Relaxed crystal structures

Nb5Si3C (P63/mcm), relaxed in r2SCAN:
{"group": "P6_3/mcm", "cell": {"a": 7.522, "c": 5.395}, "sites": [["Nb", "4d", "1/3", "2/3", 0], ["Nb", "6g", 0.2339, 0, 0.25], ["Si", "6g", 0.5936, 0, 0.25], ["C", "2b", 0, 0, 0]]}

Nb5B3C (Cmcm), relaxed in r2SCAN:
{"group": "Cmcm", "cell": {"a": 3.282, "b": 42.531, "c": 3.179}, "sites": [["Nb", "4c", 0, 0.5299, 0.25], ["Nb", "4c", 0, 0.9271, 0.25], ["Nb", "4c", 0, 0.1327, 0.25], ["Nb", "4c", 0, 0.3195, 0.25], ["Nb", "4c", 0, 0.2313, 0.25], ["B", "4c", 0, 0.988, 0.25], ["B", "4c", 0, 0.5908, 0.25], ["B", "4c", 0, 0.3848, 0.25], ["C", "4c", 0, 0.1823, 0.25]]}

Zr3B5C (P-62m), relaxed in r2SCAN:
{"group": "P-62m", "cell": {"a": 5.369, "c": 3.617}, "sites": [["Zr", "3f", 0.6663, 0, 0], ["B", "3g", 0.3246, 0, 0.5], ["B", "2d", "1/3", "2/3", 0.5], ["C", "1b", 0, 0, 0.5]]}

Nb5B3C (Amm2), relaxed in r2SCAN:
{"group": "Amm2", "cell": {"a": 3.165, "b": 3.255, "c": 43.22}, "sites": [["Nb", "2a", 0, 0, 0.5297], ["Nb", "2b", 0.5, 0, 0.0721], ["Nb", "2a", 0, 0, 0.1318], ["Nb", "2b", 0.5, 0, 0.6729], ["Nb", "2a", 0, 0, 0.2214], ["Nb", "2b", 0.5, 0, 0.7706], ["Nb", "2a", 0, 0, 0.3209], ["Nb", "2b", 0.5, 0, 0.4705], ["Nb", "2a", 0, 0, 0.9281], ["Nb", "2b", 0.5, 0, 0.869], ["B", "2b", 0.5, 0, 0.0119], ["B", "2a", 0, 0, 0.59], ["B", "2b", 0.5, 0, 0.6134], ["B", "2a", 0, 0, 0.9883], ["B", "2b", 0.5, 0, 0.4103], ["B", "2a", 0, 0, 0.3865], ["C", "2b", 0.5, 0, 0.7212], ["C", "2b", 0.5, 0, 0.8203]]}

Nb5B3C (Cmcm), relaxed in r2SCAN:
{"group": "Cmcm", "cell": {"a": 3.202, "b": 42.787, "c": 3.232}, "sites": [["Nb", "4c", 0, 0.53, 0.25], ["Nb", "4c", 0, 0.9273, 0.25], ["Nb", "4c", 0, 0.3669, 0.25], ["Nb", "4c", 0, 0.1748, 0.25], ["Nb", "4c", 0, 0.2745, 0.25], ["B", "4c", 0, 0.988, 0.25], ["B", "4c", 0, 0.5908, 0.25], ["B", "4c", 0, 0.1144, 0.25], ["C", "4c", 0, 0.2246, 0.25]]}
